Relaxed structures from a DFT study of an O vacancy near the interface of amorphous Al2O3 on amorphous InGa3Zn2O8

They can include metastable forms and reference structures, such as a clean host or a free molecule. Learned potentials proposed many of the starting structures, and made any amorphous part.

A reaction's end (Al52Ga30HIn10O157Zn20, charge +1), relaxed in r2SCAN:
270
Lattice="11 0 0 0 11 0 0 0 25.3497" pbc="T T T"
Ga 8.369 3.85 0.19
O 7.857 9.364 0.236
O 0.294 9.887 0.277
In 2.538 3.899 0.416
Zn 7.546 0.325 0.685
Zn 3.613 0.666 0.688
O 5.632 7.185 0.768
Ga 9.592 9.077 0.901
Ga 5.561 5.229 0.972
Ga 3.444 7.327 1.029
O 8.946 5.413 1.116
O 5.805 3.189 1.22
O 3.7 5.454 1.181
In 10.966 6.173 1.201
O 1.515 7.702 1.201
O 9.034 2.747 1.541
Zn 10.982 2.865 1.645
O 0.407 0.98 1.736
O 3.009 2.297 1.689
O 3.312 10.094 1.751
Zn 1.465 9.671 1.885
O 9.001 10.531 2.121
O 6.294 0.37 2.186
O 0.767 4.481 2.326
O 9.863 7.771 2.301
Ga 6.038 2.105 2.644
Zn 8.289 6.369 2.694
O 6.01 5.495 2.832
O 3.93 7.796 2.823
Ga 10.322 0.362 3.098
Zn 8.776 3.573 3.2
O 7.281 7.95 3.165
Ga 5.625 7.274 3.373
In 7.298 9.983 3.417
Ga 2.815 2.012 3.464
Ga 3.856 9.857 3.478
O 0.391 9.818 3.584
O 4.647 2.552 3.907
Zn 4.736 4.582 3.897
O 0.971 6.755 3.937
Ga 10.695 8.073 3.931
O 7.288 2.47 3.97
Ga 1.233 4.856 4.067
O 2.873 0.353 4.152
O 9.996 1.805 4.234
O 8.845 5.173 4.175
Zn 2.816 7.157 4.416
O 5.446 9.764 4.386
O 1.716 2.95 4.574
O 3.09 5.205 4.706
O 8.595 10.647 4.937
O 3.002 8.941 5.096
Zn 1.603 10.329 5.121
Ga 8.305 1.477 5.208
O 5.186 7.225 5.226
Ga 5.5 2.469 5.6
O 5.949 4.297 5.637
O 9.99 8.006 5.606
Zn 10.812 2.818 5.751
O 0.473 4.706 5.812
In 7.944 4.813 6.003
Ga 4.72 8.912 6.01
O 6.676 1.206 6.217
O 8.856 2.825 6.458
In 2.405 3.923 6.507
Zn 4.924 5.85 6.471
Zn 10.689 6.342 6.54
O 0.494 10.381 6.646
In 8.972 9.488 6.656
O 4.07 2.588 6.789
O 4.582 10.528 7.012
O 6.952 9.093 7.168
O 0.99 2.482 7.424
O 9.037 5.806 7.377
O 1.201 7.144 7.455
Ga 6.366 10.835 7.544
Zn 1.53 0.607 7.722
O 3.453 5.275 7.728
Ga 0.752 8.849 7.717
O 4.211 8.098 7.821
O 6.183 5.799 8.006
O 8.614 0.196 8.063
In 8.058 2.248 8.448
Ga 4.43 1.976 8.474
O 10.027 8.963 8.496
Zn 2.692 6.95 8.737
Ga 3.864 9.856 8.654
O 6.107 1.291 8.777
H 7.389 3.918 8.848
O 2.012 9.582 8.809
O 3.136 0.791 8.902
In 6.118 7.812 8.852
Ga 4.843 5.033 9.004
Zn 8.871 5.113 9.135
Ga 0.395 2.737 9.193
O 9.686 3.262 9.513
O 0.202 0.856 9.621
O 5.55 9.811 9.56
O 4.468 3.372 9.716
Ga 9.549 10.892 9.723
O 1.612 3.963 9.848
Ga 9.48 7.936 9.947
O 7.75 7.364 10.008
O 4.584 6.5 10.081
Zn 1.86 0.038 10.332
O 10.029 6.226 10.28
O 8.239 1.04 10.534
Zn 6.322 0.312 10.599
O 1.878 7.031 10.603
Ga 3.018 3.338 10.91
O 9.791 9.49 11.004
In 0.675 5.41 11.206
O 2.983 9.798 11.255
O 2.407 1.712 11.497
In 9.182 2.584 11.692
Zn 7.84 6.314 11.738
Ga 4.408 6.396 11.903
Ga 2.142 8.327 11.905
O 5.293 1.052 12.062
O 10.983 3.562 12.077
O 8.168 4.448 12.093
O 3.508 4.684 12.086
O 6.081 6.904 12.435
Zn 3.678 0.128 12.497
O 10.291 1.031 12.814
Ga 1.067 1.489 12.815
Ga 9.845 9.135 12.869
O 3.44 7.522 13.011
O 8.507 7.844 12.96
O 0.612 8.368 13.03
O 0.649 5.673 13.305
Ga 6.181 1.867 13.419
O 1.986 0.006 13.487
O 8.03 2.105 13.6
Ga 6.759 8.248 13.565
O 5.988 3.682 13.657
Zn 4.107 4.106 13.799
Al 7.827 4.103 13.807
O 6.571 10.048 13.774
Al 0.171 4.075 13.865
O 1.391 2.776 14.02
Al 0.713 7.088 14.298
O 9.705 10.031 14.465
Ga 9.44 0.942 14.591
O 9.528 4.021 14.574
O 7.504 5.619 14.774
Al 3.747 7.529 14.863
O 4.208 5.72 14.999
O 5.521 1.368 15.124
O 5.779 7.625 15.099
O 3.417 9.327 15.113
Al 2.042 10.473 15.146
O 2.1 6.836 15.299
Al 6.486 10.848 15.32
O 10.348 7.293 15.354
O 3.316 3.439 15.524
Al 5.887 5.799 15.616
Al 8.785 6.503 15.726
Al 1.512 2.517 15.808
O 0.845 4.307 15.816
O 8.073 0.388 15.915
O 10.567 1.917 15.864
Al 2.543 5.149 15.852
O 2.333 0.959 16.037
Al 9.976 9.006 15.977
O 0.717 9.661 16.037
O 8.284 8.227 16.082
Al 4.822 2.705 16.179
Al 9.84 3.571 16.369
O 5.852 4.136 16.471
O 5.78 9.812 16.531
Al 6.627 8.221 16.747
Al 4.115 9.376 16.762
O 9.04 5.19 16.921
O 8.15 2.881 16.952
O 4.096 7.654 17.007
O 6.737 6.378 17.174
Al 7.37 4.433 17.362
Al 8.039 1.222 17.483
O 2.648 5.306 17.597
O 4.387 1.956 17.672
O 2.958 10.213 17.663
O 1.63 2.588 17.755
Al 1.208 9.637 17.77
Al 2.762 1.041 17.917
Al 2.932 6.979 18.147
O 10.263 9.135 18.09
O 10.409 3.485 18.18
O 1.479 7.972 18.236
O 6.616 0.628 18.337
Al 1.29 4.345 18.359
O 9.448 0.834 18.481
Al 0.009 1.82 18.531
O 6.936 8.545 18.472
O 0.984 0.232 18.574
O 0.218 5.739 18.594
Al 9.557 5.067 18.946
Al 7.339 6.842 18.936
Al 10.84 7.446 18.956
O 7.6 4.789 19.083
O 9.087 6.876 19.075
Al 5.218 1.568 19.22
Al 9.546 10.264 19.342
Al 6.468 10.073 19.388
O 4.813 9.361 19.646
O 3.475 0.954 19.679
O 3.549 6.804 19.771
O 6.049 2.919 20.134
O 1.997 4.246 20.067
O 6.051 6.448 20.094
O 0.569 1.913 20.242
O 8.054 10.094 20.229
Al 1.088 0.164 20.472
Al 6.236 4.707 20.527
O 5.795 0.467 20.628
Al 4.998 7.84 20.636
O 2.2 9.749 20.592
O 9.878 4.704 20.669
O 0.272 7.507 20.679
Al 3.878 10.485 20.677
Al 3.038 5.505 20.826
O 10.54 10.334 20.765
Al 1.416 3.032 21.243
O 4.465 4.615 21.403
Al 6.658 1.819 21.482
Al 0.135 5.83 21.533
Al 1.823 8.155 21.529
O 6.341 8.592 21.615
O 1.89 6.257 21.926
O 3.685 8.19 21.89
Al 7.704 9.574 21.892
O 8.341 2.341 21.954
O 7.276 4.88 22.033
Al 8.959 4.205 22.13
O 1.104 0.413 22.274
O 2.786 2.446 22.259
O 0.523 3.991 22.382
O 4.014 10.925 22.49
Al 10.725 10.177 22.584
Al 4.224 3.396 22.666
O 9.195 9.055 22.716
O 5.712 2.457 22.848
O 9.871 6.022 22.773
O 7.202 0.101 22.857
Al 2.582 0.819 23.046
O 0.919 8.833 23.037
Al 6.658 5.761 23.45
Al 8.545 1.368 23.451
O 5.087 6.391 23.475
Al 9.327 7.467 23.539
Al 4.291 7.91 23.492
Al 5.472 10.801 23.532
O 10.04 0.474 23.878
O 9.343 3.729 23.916
O 7.662 7.106 24.049
Al 0.107 3.961 24.052
O 5.459 9.141 24.159
O 4.116 3.487 24.43
O 2.181 0.536 24.703
O 2.972 8.012 24.661
Al 5.766 2.602 24.769
O 6.697 4.564 24.825
Al 1.147 8.384 24.777
O 5.193 0.864 24.916
O 7.588 1.927 24.853
O 0.985 5.159 24.989
O 10.349 7.698 24.979
O 0.601 2.591 25.06
Al 6.649 8.184 25.07
Al 0.467 0.741 25.214

A reaction's end (Al52Ga30HIn10O157Zn20, charge +1), relaxed in r2SCAN:
270
Lattice="11 0 0 0 11 0 0 0 25.3497" pbc="T T T"
Ga 8.351 3.858 0.226
O 7.853 9.36 0.232
O 0.283 9.888 0.29
In 2.518 3.891 0.419
Zn 7.524 0.302 0.683
Zn 3.608 0.655 0.675
O 5.61 7.191 0.788
Ga 9.578 9.075 0.918
Ga 5.541 5.221 0.962
Ga 3.417 7.321 1.033
O 5.792 3.168 1.217
O 3.681 5.449 1.181
O 8.922 5.422 1.166
In 10.94 6.167 1.194
O 1.494 7.699 1.221
O 8.998 2.778 1.603
O 2.98 2.276 1.669
Zn 10.944 2.864 1.671
O 0.383 0.979 1.751
O 3.308 10.094 1.756
Zn 1.458 9.688 1.894
O 8.993 10.516 2.146
O 6.284 0.323 2.183
O 0.758 4.484 2.327
O 9.856 7.759 2.309
Ga 6.042 2.064 2.624
O 6.003 5.473 2.811
Zn 8.282 6.355 2.771
O 3.907 7.797 2.825
Ga 10.303 0.365 3.123
O 7.264 7.959 3.137
Zn 8.72 3.599 3.275
Ga 5.616 7.254 3.317
Ga 2.804 1.964 3.441
Ga 3.861 9.839 3.482
In 7.301 9.981 3.465
O 0.388 9.818 3.603
O 4.632 2.479 3.862
Zn 4.746 4.519 3.874
Ga 10.69 8.08 3.92
O 7.267 2.414 3.975
O 0.94 6.729 4.034
Ga 1.277 4.803 4.06
O 2.852 0.315 4.157
O 9.995 1.809 4.257
O 8.736 5.177 4.309
Zn 2.814 7.133 4.416
O 5.439 9.781 4.419
O 1.737 2.922 4.559
O 3.103 5.184 4.686
O 8.627 10.653 4.97
O 3.006 8.909 5.12
Zn 1.605 10.288 5.145
O 5.204 7.212 5.18
Ga 8.303 1.488 5.252
Ga 5.459 2.368 5.567
O 5.839 4.201 5.591
O 9.973 7.989 5.593
Zn 10.763 2.842 5.78
O 0.524 4.662 5.816
Ga 4.719 8.858 6.01
In 7.808 4.758 6.137
O 6.668 1.15 6.218
Zn 10.889 6.389 6.334
Zn 4.901 5.841 6.408
O 8.838 2.872 6.461
In 2.456 3.844 6.505
O 4.005 2.375 6.732
In 9.137 9.568 6.71
O 0.554 10.271 6.722
O 4.681 10.383 7.111
O 7.128 9.014 7.275
O 0.95 2.478 7.426
O 9.219 5.829 7.426
O 1.38 7.047 7.396
H 8.759 6.676 7.513
Ga 6.505 10.76 7.524
Zn 1.477 0.622 7.709
O 3.664 5.089 7.729
O 6.447 5.756 7.72
O 4.311 7.948 7.819
Ga 0.877 8.722 7.796
O 8.614 0.213 8.096
Ga 4.405 1.772 8.414
O 10.121 8.76 8.435
In 7.731 2.505 8.555
Zn 2.881 6.745 8.655
Ga 3.923 9.688 8.736
O 6.031 1.032 8.837
O 3.064 0.644 8.851
Ga 5.275 4.724 8.851
In 6.234 7.691 8.864
O 2.086 9.351 8.977
Ga 0.332 2.773 9.188
Zn 9.169 5.276 9.392
O 9.626 3.379 9.523
O 0.161 0.899 9.643
O 4.502 3.183 9.638
Ga 9.448 0.058 9.779
O 1.641 3.933 9.799
O 5.522 9.541 9.768
O 8.011 7.034 9.872
O 5.03 6.16 9.978
Ga 9.622 7.97 10.015
O 10.498 6.399 10.294
Zn 1.83 10.999 10.312
O 8.146 1.132 10.594
Zn 6.238 0.189 10.658
O 2.453 6.904 10.7
Ga 3.082 3.26 10.814
O 9.73 9.573 10.977
In 0.985 5.378 11.272
O 2.99 9.858 11.319
O 2.383 1.693 11.471
In 9.166 2.647 11.705
Ga 4.278 6.428 11.677
Zn 7.686 6.337 11.768
Ga 2.222 8.364 11.944
O 3.441 4.649 12.009
O 5.255 1.084 12.073
O 0.005 3.582 12.067
O 8.177 4.514 12.091
O 5.96 7.051 12.305
Zn 3.627 0.212 12.546
O 10.253 1.074 12.804
Ga 1.033 1.535 12.785
Ga 9.813 9.156 12.849
O 8.429 7.911 12.883
O 0.594 8.34 12.935
O 3.446 7.501 13.045
O 0.745 5.664 13.329
Ga 6.16 1.92 13.402
O 1.92 0.042 13.5
Ga 6.663 8.314 13.497
O 8.008 2.17 13.613
O 5.967 3.739 13.621
Al 7.818 4.137 13.802
Zn 4.086 4.186 13.752
O 6.546 10.11 13.751
Al 0.171 4.09 13.863
O 1.378 2.788 14.022
Al 0.73 7.112 14.273
O 9.708 10.053 14.441
Ga 9.43 0.974 14.583
O 9.528 4.067 14.562
O 7.49 5.661 14.744
Al 3.741 7.547 14.863
O 4.192 5.742 15.014
O 5.512 1.416 15.114
O 5.77 7.655 15.072
O 3.398 9.357 15.105
Al 2.023 10.505 15.15
O 2.085 6.877 15.325
O 10.329 7.322 15.282
Al 6.468 10.894 15.304
O 3.3 3.472 15.507
Al 5.877 5.828 15.603
Al 8.776 6.529 15.702
Al 1.511 2.54 15.806
O 0.828 4.324 15.829
O 8.066 0.413 15.898
O 10.554 1.941 15.856
Al 2.53 5.176 15.853
O 2.331 0.984 16.043
Al 9.97 9.026 15.951
O 0.702 9.682 16.038
O 8.29 8.251 16.08
Al 4.803 2.744 16.167
Al 9.846 3.604 16.362
O 5.854 4.163 16.451
O 5.769 9.843 16.508
Al 6.623 8.253 16.724
Al 4.105 9.405 16.749
O 8.15 2.907 16.943
O 9.032 5.221 16.903
O 4.096 7.683 17.004
O 6.729 6.409 17.155
Al 7.367 4.457 17.349
Al 8.037 1.247 17.47
O 2.639 5.328 17.601
O 4.382 1.992 17.666
O 2.952 10.234 17.664
O 1.62 2.608 17.758
Al 1.198 9.656 17.773
Al 2.758 1.066 17.917
Al 2.93 7.003 18.144
O 10.261 9.152 18.098
O 10.398 3.508 18.18
O 1.474 7.992 18.238
O 6.611 0.652 18.325
Al 1.277 4.367 18.359
O 9.439 0.851 18.477
Al 0 1.842 18.531
O 6.922 8.575 18.453
O 0.977 0.251 18.576
O 0.205 5.763 18.593
Al 9.544 5.091 18.948
Al 7.327 6.871 18.92
Al 10.831 7.47 18.956
O 7.59 4.816 19.07
O 9.075 6.9 19.073
Al 5.217 1.598 19.212
Al 9.534 10.28 19.342
Al 6.461 10.1 19.376
O 3.477 0.979 19.672
O 4.812 9.382 19.659
O 3.539 6.823 19.772
O 6.047 2.947 20.132
O 1.978 4.264 20.072
O 6.045 6.474 20.087
O 0.556 1.929 20.244
O 8.04 10.099 20.227
Al 1.071 0.179 20.474
Al 6.232 4.734 20.524
O 5.798 0.497 20.622
Al 4.988 7.859 20.644
O 2.194 9.77 20.596
O 9.863 4.725 20.669
O 0.263 7.528 20.68
Al 3.869 10.512 20.672
Al 3.025 5.521 20.825
O 10.525 10.349 20.768
Al 1.396 3.049 21.248
O 4.455 4.635 21.404
Al 6.653 1.849 21.48
Al 0.117 5.852 21.53
Al 1.813 8.17 21.534
O 6.325 8.598 21.64
O 1.872 6.264 21.928
O 3.671 8.191 21.9
Al 7.693 9.58 21.892
O 8.335 2.355 21.973
O 7.268 4.896 22.035
Al 8.959 4.229 22.146
O 1.091 0.428 22.275
O 2.771 2.465 22.262
O 0.483 3.988 22.39
O 4.005 10.94 22.485
Al 10.713 10.187 22.587
Al 4.214 3.413 22.668
O 9.184 9.062 22.716
O 5.705 2.476 22.849
O 9.853 6.04 22.768
O 7.193 0.1 22.864
Al 2.57 0.832 23.045
O 0.908 8.846 23.044
Al 8.527 1.361 23.459
Al 6.647 5.765 23.459
O 5.073 6.39 23.499
Al 9.307 7.479 23.544
Al 4.274 7.908 23.504
Al 5.463 10.794 23.527
O 10.029 0.476 23.884
O 9.32 3.768 23.946
Al 0.086 3.96 24.065
O 7.647 7.108 24.064
O 5.439 9.141 24.174
O 4.104 3.49 24.434
O 2.163 0.541 24.701
O 2.949 8.009 24.669
Al 5.757 2.599 24.77
O 6.685 4.568 24.836
Al 1.128 8.389 24.786
O 5.186 0.861 24.908
O 7.587 1.923 24.869
O 0.972 5.159 24.99
O 10.335 7.7 24.984
O 0.57 2.592 25.08
Al 6.632 8.185 25.085
Al 0.452 0.744 25.224

A reaction's end (Al52Ga30HIn10O157Zn20, charge +1), relaxed in HSE06:
270
Lattice="11 0 0 0 11 0 0 0 25.3497" pbc="T T T"
Ga 8.378 3.873 0.171
O 7.85 9.351 0.218
O 0.289 9.877 0.256
In 2.555 3.89 0.384
Zn 7.473 0.29 0.653
Zn 3.602 0.675 0.676
O 5.628 7.179 0.72
Ga 9.584 9.071 0.888
Ga 5.565 5.23 0.954
Ga 3.455 7.314 0.991
O 3.705 5.447 1.132
O 8.946 5.433 1.096
O 5.81 3.184 1.206
In 10.964 6.17 1.186
O 1.52 7.688 1.17
O 9.055 2.779 1.508
Zn 0.004 2.868 1.596
O 0.4 0.977 1.684
O 2.996 2.312 1.689
O 3.307 10.116 1.762
Zn 1.469 9.654 1.853
O 8.994 10.506 2.121
O 6.303 0.376 2.214
O 0.733 4.49 2.334
O 9.874 7.772 2.289
Ga 6.058 2.119 2.64
Zn 8.294 6.382 2.687
O 6.002 5.511 2.805
O 3.939 7.791 2.777
Ga 10.329 0.362 3.04
O 7.271 7.963 3.136
Zn 8.796 3.583 3.172
Ga 5.623 7.287 3.356
In 7.302 9.98 3.428
Ga 2.836 2.029 3.47
Ga 3.863 9.885 3.475
O 0.396 9.829 3.558
O 7.314 2.488 3.948
O 4.668 2.572 3.905
Zn 4.754 4.606 3.907
O 0.956 6.764 3.938
Ga 10.694 8.093 3.92
Ga 1.232 4.863 4.059
O 2.894 0.374 4.162
O 10.018 1.774 4.2
O 8.843 5.176 4.158
Zn 2.816 7.148 4.341
O 5.443 9.731 4.383
O 1.728 2.954 4.58
O 3.084 5.202 4.678
O 2.984 8.933 5.039
O 8.554 10.647 4.968
Zn 1.598 10.329 5.093
Ga 8.328 1.483 5.171
O 5.162 7.207 5.201
Ga 5.498 2.508 5.606
O 5.976 4.318 5.639
O 9.999 8.058 5.598
Zn 10.84 2.815 5.728
O 0.49 4.717 5.8
In 7.988 4.759 5.981
Ga 4.651 8.871 5.986
O 6.678 1.24 6.19
O 8.9 2.811 6.405
In 2.416 3.945 6.496
Zn 4.978 5.873 6.51
Zn 10.71 6.38 6.498
In 9.008 9.53 6.694
O 0.571 10.38 6.675
O 4.082 2.6 6.801
O 4.547 10.491 6.982
O 9.054 5.798 7.33
O 7.011 9.153 7.253
O 1.001 2.527 7.443
Ga 6.314 10.851 7.424
O 1.201 7.151 7.479
Zn 1.53 0.657 7.729
O 3.468 5.268 7.725
O 4.233 8.077 7.785
Ga 0.78 8.858 7.759
O 8.762 0.259 8.072
O 6.191 5.816 8.064
In 8.06 2.219 8.422
Ga 4.439 1.967 8.48
O 10.051 8.954 8.503
H 7.25 3.784 8.587
Ga 3.87 9.83 8.649
O 6.086 1.192 8.753
Zn 2.69 6.942 8.761
O 3.139 0.777 8.882
In 6.117 7.827 8.884
O 2.048 9.527 8.876
Ga 4.837 5.032 9.02
Zn 9.056 5.155 9.084
Ga 0.387 2.766 9.209
O 9.666 3.3 9.496
O 0.233 0.898 9.651
O 4.457 3.362 9.716
O 5.46 9.737 9.65
Ga 9.578 10.95 9.763
O 1.597 3.976 9.894
O 7.757 7.392 10.026
Ga 9.473 7.979 9.967
O 4.558 6.498 10.089
Zn 1.9 0.052 10.342
O 10.057 6.28 10.312
O 8.237 1.071 10.538
Zn 6.294 0.278 10.589
O 1.894 7.015 10.655
Ga 3.016 3.342 10.927
O 9.789 9.524 11.022
In 0.673 5.426 11.249
O 2.942 9.808 11.333
O 2.409 1.723 11.527
In 9.164 2.599 11.715
Zn 7.819 6.325 11.748
Ga 4.386 6.409 11.91
Ga 2.13 8.322 11.945
O 5.309 1.035 12.085
O 10.944 3.593 12.089
O 8.145 4.451 12.112
O 3.533 4.677 12.096
O 6.058 6.916 12.445
Zn 3.691 0.112 12.544
O 10.296 1.058 12.833
Ga 1.078 1.481 12.849
Ga 9.834 9.13 12.887
O 3.427 7.512 13.045
O 8.485 7.861 12.967
O 0.59 8.354 13.053
O 0.647 5.668 13.338
Ga 6.188 1.854 13.44
O 1.994 0.025 13.541
O 8.031 2.101 13.611
Ga 6.739 8.249 13.581
O 5.993 3.665 13.692
Zn 4.122 4.118 13.817
Al 7.817 4.104 13.826
O 6.551 10.043 13.807
Al 0.148 4.072 13.876
O 1.372 2.79 14.035
Al 0.703 7.082 14.327
O 9.701 10.038 14.476
Ga 9.435 0.949 14.602
O 9.516 4.023 14.594
O 7.498 5.618 14.796
Al 3.737 7.521 14.896
O 4.204 5.719 15.027
O 5.517 1.364 15.141
O 5.778 7.62 15.121
O 3.414 9.321 15.137
Al 2.046 10.472 15.188
O 2.091 6.825 15.323
Al 6.478 10.844 15.348
O 10.33 7.292 15.37
O 3.312 3.438 15.533
Al 5.882 5.798 15.638
Al 1.497 2.521 15.823
O 0.838 4.302 15.848
Al 8.768 6.504 15.756
O 8.066 0.394 15.925
O 10.558 1.921 15.873
Al 2.537 5.139 15.868
Al 9.971 9.005 15.981
O 2.321 0.969 16.06
O 8.282 8.231 16.103
O 0.707 9.656 16.051
Al 4.816 2.704 16.193
Al 9.838 3.569 16.384
O 5.848 4.135 16.491
O 5.774 9.803 16.555
Al 6.625 8.217 16.764
Al 4.112 9.365 16.786
O 9.037 5.186 16.939
O 8.149 2.881 16.969
O 4.083 7.643 17.015
O 6.744 6.375 17.184
Al 7.37 4.429 17.371
Al 8.036 1.222 17.493
O 2.639 5.3 17.61
O 4.384 1.95 17.682
O 2.939 10.211 17.656
O 1.622 2.584 17.77
Al 1.195 9.631 17.783
Al 2.756 1.04 17.924
O 10.263 9.131 18.101
O 10.408 3.485 18.192
Al 2.917 6.971 18.151
O 1.471 7.968 18.249
O 6.617 0.621 18.347
Al 1.275 4.342 18.358
O 9.452 0.837 18.479
Al 0.01 1.821 18.537
O 6.924 8.528 18.49
O 0.976 0.227 18.582
O 0.212 5.738 18.602
Al 7.337 6.83 18.948
Al 9.553 5.067 18.95
Al 10.832 7.442 18.964
O 7.593 4.787 19.091
O 9.082 6.869 19.082
Al 5.218 1.551 19.222
Al 9.555 10.272 19.339
Al 6.465 10.058 19.409
O 4.794 9.361 19.621
O 3.474 0.941 19.679
O 3.552 6.796 19.766
O 6.047 2.906 20.137
O 1.993 4.248 20.065
O 6.048 6.437 20.105
O 0.571 1.91 20.247
O 8.065 10.104 20.219
Al 1.084 0.162 20.473
Al 6.232 4.695 20.527
O 5.796 0.456 20.63
Al 4.994 7.84 20.613
O 2.189 9.745 20.589
O 9.874 4.698 20.67
O 0.267 7.498 20.683
Al 3.866 10.468 20.671
Al 3.041 5.5 20.822
O 10.538 10.333 20.765
Al 1.421 3.033 21.234
O 4.461 4.598 21.399
Al 6.665 1.807 21.475
Al 0.14 5.819 21.527
Al 1.817 8.148 21.52
O 6.34 8.627 21.559
O 8.34 2.338 21.95
O 1.895 6.26 21.915
O 3.685 8.201 21.869
Al 7.71 9.581 21.876
O 7.273 4.868 22.03
Al 8.956 4.201 22.124
O 1.1 0.404 22.272
O 2.783 2.438 22.251
O 0.537 4 22.37
O 4.01 10.924 22.478
Al 4.23 3.37 22.65
Al 10.722 10.169 22.576
O 9.192 9.05 22.703
O 7.209 0.1 22.844
O 5.712 2.429 22.842
O 9.878 6.013 22.769
Al 2.579 0.811 23.031
O 0.913 8.825 23.027
Al 8.546 1.371 23.445
Al 6.655 5.76 23.434
O 5.094 6.408 23.436
Al 9.332 7.463 23.521
Al 4.292 7.92 23.469
Al 5.475 10.81 23.505
O 10.038 0.47 23.86
O 9.349 3.722 23.901
Al 0.111 3.957 24.034
O 7.663 7.106 24.015
O 5.468 9.146 24.122
O 4.125 3.464 24.412
O 2.976 8.019 24.641
O 2.184 0.526 24.687
O 7.588 1.917 24.844
Al 5.777 2.588 24.761
O 6.699 4.569 24.815
Al 1.143 8.378 24.762
O 5.21 0.843 24.918
O 0.619 2.581 25.02
O 0.985 5.133 24.997
O 10.346 7.694 24.965
Al 6.648 8.177 25.033
Al 0.467 0.733 25.179
